Relaxed structures: P63/mmc Ru(0001) on I4122 CdAs2(100)

6 cells of Ru(0001) on 1 of CdAs2(100), with [1-100] along [001]; the film is strained by +0.5% and −1.2% in the plane and +0.3% along its normal. The learned potential PET-MAD placed the film on the substrate, for up to three pairs of terminations. DFT then relaxed up to 6 Å on each side of the interface, with the rest of the substrate held and the rest of the film rigid, and the same atoms of each slab alone.

The interface (24 As, 12 Cd and 36 Ru atoms), relaxed in r2SCAN+rVV10:
72
Lattice="4.7008 0 0 0 7.9968 0 0 0 48" pbc="T T F"
Cd 0.081 0.507 6.655
As 1.991 2.208 6.744
As 0.592 3.607 8.182
As 2.851 0.548 8.355
As 4.163 2.097 9.752
Cd 2.3 4.062 10.17
Cd 1.089 0.09 10.433
As 4.107 5.995 10.794
As 0.588 4.482 12.292
As 2.938 7.513 12.292
As 1.763 5.998 13.808
Cd 0 0 14.292
Cd 3.526 3.998 14.292
As 1.763 1.999 14.775
As 2.938 0.484 16.291
As 0.588 3.514 16.291
As 4.113 1.999 17.806
Cd 1.175 0 18.29
Cd 2.35 3.998 18.29
As 4.113 5.998 18.774
As 0.588 4.482 20.289
As 2.938 7.513 20.289
As 1.763 5.998 21.804
Cd 0 0 22.288
Cd 3.526 3.998 22.288
As 1.763 1.999 22.772
As 2.938 0.484 24.288
As 0.588 3.514 24.288
As 3.96 2.154 25.779
Cd 2.093 4.597 26.179
Cd 1.167 0.139 26.3
As 4.364 5.938 26.503
Cd 4.516 1.951 28.445
As 2.341 0.204 28.845
As 1.799 3.91 28.849
As 4.263 5.708 28.881
Ru 3.339 4.158 30.69
Ru 3.309 6.851 30.719
Ru 0.961 0.19 30.83
Ru 3.307 1.47 30.837
Ru 1 5.448 30.774
Ru 0.977 2.808 30.862
Ru 2.503 0.164 32.91
Ru 0.154 1.48 32.922
Ru 2.537 2.833 32.887
Ru 0.189 4.158 32.895
Ru 2.549 5.497 32.856
Ru 0.173 6.815 32.887
Ru 0.969 0.154 35.028
Ru 3.321 1.493 35.021
Ru 0.974 2.824 35.019
Ru 3.324 4.163 34.996
Ru 0.979 5.49 35.014
Ru 3.325 6.822 34.999
Ru 2.519 0.157 37.163
Ru 0.168 1.489 37.163
Ru 2.519 2.822 37.163
Ru 0.168 4.155 37.163
Ru 2.519 5.488 37.163
Ru 0.168 6.821 37.163
Ru 0.96 0.157 39.317
Ru 3.31 1.49 39.317
Ru 0.96 2.823 39.317
Ru 3.31 4.156 39.317
Ru 0.96 5.489 39.317
Ru 3.31 6.821 39.317
Ru 2.513 0.158 41.374
Ru 0.163 1.49 41.374
Ru 2.513 2.823 41.374
Ru 0.163 4.156 41.374
Ru 2.513 5.489 41.374
Ru 0.163 6.822 41.374

The slab of I4122 CdAs2(100) alone (24 As and 12 Cd atoms), relaxed in r2SCAN+rVV10:
36
Lattice="4.7008 0 0 0 7.9968 0 0 0 35.84" pbc="T T F"
Cd 0.081 0.507 6.627
As 1.991 2.208 6.716
As 0.592 3.607 8.154
As 2.851 0.548 8.327
As 4.163 2.097 9.723
Cd 2.3 4.062 10.142
Cd 1.089 0.09 10.405
As 4.107 5.995 10.766
As 0.588 4.482 12.264
As 2.938 7.513 12.264
As 1.763 5.998 13.779
Cd 0 0 14.263
Cd 3.526 3.998 14.263
As 1.763 1.999 14.747
As 2.938 0.484 16.262
As 0.588 3.514 16.262
As 4.113 1.999 17.778
Cd 1.175 0 18.262
Cd 2.35 3.998 18.262
As 4.113 5.998 18.746
As 0.588 4.482 20.261
As 2.938 7.513 20.261
As 1.763 5.998 21.776
Cd 0 0 22.26
Cd 3.526 3.998 22.26
As 1.763 1.999 22.744
As 2.938 0.484 24.259
As 0.588 3.514 24.259
As 4.112 1.987 25.741
Cd 1.107 7.963 26.208
Cd 2.338 4.008 26.313
As 4.082 6.028 27.135
As 2.543 7.436 28.374
As 1.406 3.398 28.74
Cd 3.754 2.15 28.797
As 0.744 5.733 29.199

The strained slab of P63/mmc Ru(0001) alone (36 Ru atoms), relaxed in r2SCAN+rVV10:
36
Lattice="4.7008 0 0 0 7.9968 0 0 0 24" pbc="T T F"
Ru 0.988 0.142 6.716
Ru 3.338 1.475 6.716
Ru 0.988 2.808 6.716
Ru 3.338 4.141 6.716
Ru 0.988 5.473 6.716
Ru 3.338 6.806 6.716
Ru 2.547 0.142 8.768
Ru 0.196 1.475 8.768
Ru 2.547 2.808 8.768
Ru 0.196 4.141 8.768
Ru 2.547 5.473 8.768
Ru 0.196 6.806 8.768
Ru 0.994 0.142 10.904
Ru 3.344 1.475 10.904
Ru 0.994 2.808 10.904
Ru 3.344 4.141 10.904
Ru 0.994 5.473 10.904
Ru 3.344 6.806 10.904
Ru 2.55 0.142 13.06
Ru 0.199 1.475 13.06
Ru 2.55 2.808 13.06
Ru 0.199 4.141 13.06
Ru 2.55 5.473 13.06
Ru 0.199 6.806 13.06
Ru 0.991 0.143 15.215
Ru 3.341 1.476 15.215
Ru 0.991 2.809 15.215
Ru 3.341 4.141 15.215
Ru 0.991 5.474 15.215
Ru 3.341 6.807 15.215
Ru 2.544 0.143 17.271
Ru 0.194 1.476 17.271
Ru 2.544 2.809 17.271
Ru 0.194 4.142 17.271
Ru 2.544 5.474 17.271
Ru 0.194 6.807 17.271
